Relaxed surfaces of Sc3AlN (Pm-3m)

Miller indices refer to the conventional cell with roughly a = 4.4 Å. A slab's termination, or an adsorbate's site, needn't be the most stable one. Unless it was free, the lattice is the bulk crystal's, which may come from another functional.

A (100) slab with N added as an adsorbate (Al4N5Sc12), relaxed in RPBE with the first 10 atoms held:
21
Lattice="4.452 4.452 0 -4.452 4.452 0 0 0 21.578" pbc="T T F"
Sc -2.226 2.226 6.225
Sc 2.226 2.226 6.225
Al 0 0 6.412
Al 0 4.452 6.412
N -2.226 2.226 8.426
Sc 0 2.226 8.426
N 2.226 2.226 8.426
Sc -2.226 4.452 8.426
Sc 2.226 4.452 8.426
Sc 0 6.678 8.426
Al 0 0 10.584
Sc -2.226 2.226 10.676
Sc 2.226 2.226 10.676
Al 0 4.452 10.721
N -2.226 2.226 12.828
N 2.226 2.226 12.828
Sc 0 2.126 13.002
Sc -2.326 4.452 13.002
Sc 2.326 4.452 13.002
Sc 0 6.778 13.002
N 0 0 13.426

A (100) slab with H added as an adsorbate (Al4HN4Sc12), relaxed in RPBE with the first 10 atoms held:
21
Lattice="4.452 4.452 0 -4.452 4.452 0 0 0 21.578" pbc="T T F"
Sc -2.226 2.226 6.225
Sc 2.226 2.226 6.225
Al 0 0 6.412
Al 0 4.452 6.412
N -2.226 2.226 8.426
Sc 0 2.226 8.426
N 2.226 2.226 8.426
Sc -2.226 4.452 8.426
Sc 2.226 4.452 8.426
Sc 0 6.678 8.426
Al 0 0 10.678
Sc -2.226 2.226 10.67
Sc 2.226 2.226 10.67
Al 0 4.451 10.727
N -2.226 2.226 12.929
Sc 0 2.232 12.898
N 2.226 2.226 12.929
Sc -2.22 4.452 12.899
Sc 2.22 4.452 12.899
Sc 0 6.672 12.9
H 0 0.001 13.726

A (100) slab with H added as an adsorbate (Al4HN4Sc12), relaxed in RPBE with the first 10 atoms held:
21
Lattice="4.452 4.452 0 -4.452 4.452 0 0 0 21.578" pbc="T T F"
N -2.226 2.226 6.209
Sc 0 2.226 6.179
N 2.226 2.226 6.209
Sc -2.226 4.452 6.179
Sc 2.226 4.452 6.179
Sc 0 6.678 6.179
Al 0 0 8.426
Sc -2.226 2.226 8.426
Sc 2.226 2.226 8.426
Al 0 4.452 8.426
Sc 2.21 4.452 10.633
Sc 0 6.662 10.633
N -2.22 2.232 10.658
Sc 0.006 2.243 10.724
N 2.223 2.223 10.673
Sc -2.209 4.458 10.724
Al 4.434 4.434 12.688
Al 0.021 4.473 12.692
Sc 2.2 6.652 12.833
Sc 2.367 2.367 12.906
H 3.712 3.712 14.073

A (100) slab with OH added as an adsorbate (Al4HN4OSc12), relaxed in RPBE with the first 10 atoms held:
22
Lattice="4.452 4.452 0 -4.452 4.452 0 0 0 21.578" pbc="T T F"
Sc -2.226 2.226 6.225
Sc 2.226 2.226 6.225
Al 0 0 6.412
Al 0 4.452 6.412
N -2.226 2.226 8.426
Sc 0 2.226 8.426
N 2.226 2.226 8.426
Sc -2.226 4.452 8.426
Sc 2.226 4.452 8.426
Sc 0 6.678 8.426
Al 0.002 0.002 10.651
Sc -2.227 2.226 10.672
Sc 2.226 2.226 10.672
Al 0 4.451 10.727
N -2.226 2.228 12.92
Sc -0.001 2.218 12.92
N 2.227 2.228 12.919
Sc -2.247 4.452 12.92
Sc 2.245 4.452 12.92
Sc -0.001 6.686 12.919
O 0.001 0.004 13.937
H 0.001 0.006 14.915
